Relaxed structures from a DFT study of these cases:
- Ni in place of one Mo atom in the top plane of the stepped Mo(321) surface
- Ni in place of one Mo atom 0.7 Å below the stepped Mo(321) surface
- Ni in place of one Mo atom 2.3 Å below the stepped Mo(321) surface
- Ni in place of one Mo atom 4.0 Å below the stepped Mo(321) surface

They can include metastable forms, forms that only their symmetry keeps from distorting, and reference structures, such as a clean host or a free molecule. Many lattices were held, and may come from another functional. Learned potentials proposed many of the starting structures, and made any amorphous part.

A slab (38 Mo and 1 Ni atoms), relaxed in rev-vdW-DF2 with the first 12 atoms held:
39
Lattice="8.1806 0 0 -3.6358 6.802 0 0 0 23.6" pbc="T T F"
Mo 0.909 1.943 5.5
Mo 3.636 1.943 5.5
Mo 6.363 1.943 5.5
Mo 0 4.373 6.341
Mo 2.727 4.373 6.341
Mo 5.454 4.373 6.341
Mo 0 0 7.183
Mo 2.727 0 7.183
Mo 5.454 0 7.183
Mo -0.909 2.429 8.025
Mo 1.818 2.429 8.025
Mo 4.545 2.429 8.025
Mo -1.851 4.843 8.812
Mo 0.874 4.849 8.807
Mo 3.604 4.84 8.807
Mo 0.881 0.465 9.678
Mo 3.607 0.467 9.685
Mo 6.333 0.467 9.684
Mo -0.009 2.908 10.514
Mo 2.708 2.915 10.53
Mo 5.44 2.902 10.517
Mo -0.904 5.338 11.395
Mo 1.825 5.341 11.384
Mo 4.549 5.352 11.371
Mo 1.827 0.97 12.23
Mo 4.548 0.956 12.218
Mo 7.291 0.954 12.241
Mo 3.632 3.398 13.046
Mo 6.337 3.38 12.986
Mo 0.877 3.4 13.076
Mo -2.738 5.775 13.916
Mo 2.696 5.808 13.935
Mo -0.007 5.861 13.93
Mo -0.043 1.402 14.619
Mo 2.663 1.459 14.63
Mo 5.413 1.486 14.61
Ni -0.954 3.826 15.195
Mo 1.831 3.83 15.376
Mo 4.489 3.85 15.375

A slab (38 Mo and 1 Ni atoms), relaxed in rev-vdW-DF2 with the first 12 atoms held:
39
Lattice="8.1806 0 0 -3.6358 6.802 0 0 0 23.6" pbc="T T F"
Mo 0.909 1.943 5.5
Mo 3.636 1.943 5.5
Mo 6.363 1.943 5.5
Mo 0 4.373 6.341
Mo 2.727 4.373 6.341
Mo 5.454 4.373 6.341
Mo 0 0 7.183
Mo 2.727 0 7.183
Mo 5.454 0 7.183
Mo -0.909 2.429 8.025
Mo 1.818 2.429 8.025
Mo 4.545 2.429 8.025
Mo -1.849 4.846 8.804
Mo 0.876 4.846 8.814
Mo 3.6 4.85 8.81
Mo 0.89 0.465 9.672
Mo 3.606 0.47 9.692
Mo 6.337 0.467 9.669
Mo -0.018 2.903 10.524
Mo 2.716 2.914 10.519
Mo 5.439 2.918 10.52
Mo -0.9 5.345 11.393
Mo 1.827 5.343 11.379
Mo 4.563 5.338 11.384
Mo 7.274 0.938 12.161
Mo 1.807 0.981 12.245
Mo 4.558 0.972 12.236
Mo 0.937 3.414 13.049
Mo 3.652 3.405 13.047
Mo -1.785 3.357 13.053
Mo -2.734 5.808 13.945
Mo 2.706 5.849 13.909
Mo -0.056 5.835 13.956
Ni -0.102 1.441 14.433
Mo 2.67 1.431 14.641
Mo 5.367 1.456 14.632
Mo 1.791 3.819 15.343
Mo -0.953 3.847 15.354
Mo 4.521 3.851 15.369

A slab (38 Mo and 1 Ni atoms), relaxed in rev-vdW-DF2 with the first 12 atoms held:
39
Lattice="8.1806 0 0 -3.6358 6.802 0 0 0 23.6" pbc="T T F"
Mo 0.909 1.943 5.5
Mo 3.636 1.943 5.5
Mo 6.363 1.943 5.5
Mo 0 4.373 6.341
Mo 2.727 4.373 6.341
Mo 5.454 4.373 6.341
Mo 0 0 7.183
Mo 2.727 0 7.183
Mo 5.454 0 7.183
Mo -0.909 2.429 8.025
Mo 1.818 2.429 8.025
Mo 4.545 2.429 8.025
Mo -1.848 4.845 8.814
Mo 0.877 4.847 8.802
Mo 3.606 4.846 8.807
Mo 0.879 0.471 9.673
Mo 3.613 0.473 9.668
Mo 6.342 0.461 9.686
Mo -0.025 2.92 10.542
Mo 2.713 2.907 10.512
Mo 5.441 2.913 10.51
Mo 1.828 5.338 11.373
Mo 4.577 5.312 11.389
Mo -0.901 5.359 11.352
Mo 1.831 0.958 12.211
Mo 4.573 0.996 12.218
Mo 7.276 0.963 12.206
Ni -1.772 3.397 12.933
Mo 0.906 3.402 13.035
Mo 3.663 3.387 13.038
Mo -2.748 5.8 13.895
Mo -0.05 5.784 13.887
Mo 2.702 5.822 13.911
Mo 2.653 1.406 14.61
Mo 5.359 1.443 14.613
Mo -0.145 1.543 14.563
Mo 4.561 3.833 15.306
Mo 1.804 3.838 15.352
Mo -0.919 3.875 15.379

A slab (38 Mo and 1 Ni atoms), relaxed in rev-vdW-DF2 with the first 12 atoms held:
39
Lattice="8.1806 0 0 -3.6358 6.802 0 0 0 23.6" pbc="T T F"
Mo 0.909 1.943 5.5
Mo 3.636 1.943 5.5
Mo 6.363 1.943 5.5
Mo 0 4.373 6.341
Mo 2.727 4.373 6.341
Mo 5.454 4.373 6.341
Mo 0 0 7.183
Mo 2.727 0 7.183
Mo 5.454 0 7.183
Mo -0.909 2.429 8.025
Mo 1.818 2.429 8.025
Mo 4.545 2.429 8.025
Mo 0.873 4.841 8.805
Mo 3.599 4.842 8.813
Mo -1.872 4.855 8.834
Mo 6.358 0.439 9.69
Mo 0.885 0.478 9.668
Mo 3.606 0.465 9.666
Mo -0.025 2.907 10.505
Mo 2.725 2.933 10.52
Mo 5.427 2.91 10.498
Mo -0.903 5.337 11.355
Mo 1.828 5.347 11.355
Ni 4.603 5.351 11.386
Mo 1.789 0.922 12.187
Mo 4.542 0.958 12.202
Mo 7.263 0.964 12.202
Mo 0.894 3.394 13.024
Mo 3.62 3.39 13.01
Mo 6.327 3.432 12.995
Mo 2.705 5.81 13.843
Mo -2.741 5.846 13.902
Mo -0.043 5.817 13.906
Mo -0.086 1.44 14.589
Mo 2.634 1.431 14.61
Mo 5.356 1.434 14.597
Mo -0.995 3.845 15.334
Mo 1.783 3.846 15.329
Mo 4.491 3.852 15.32
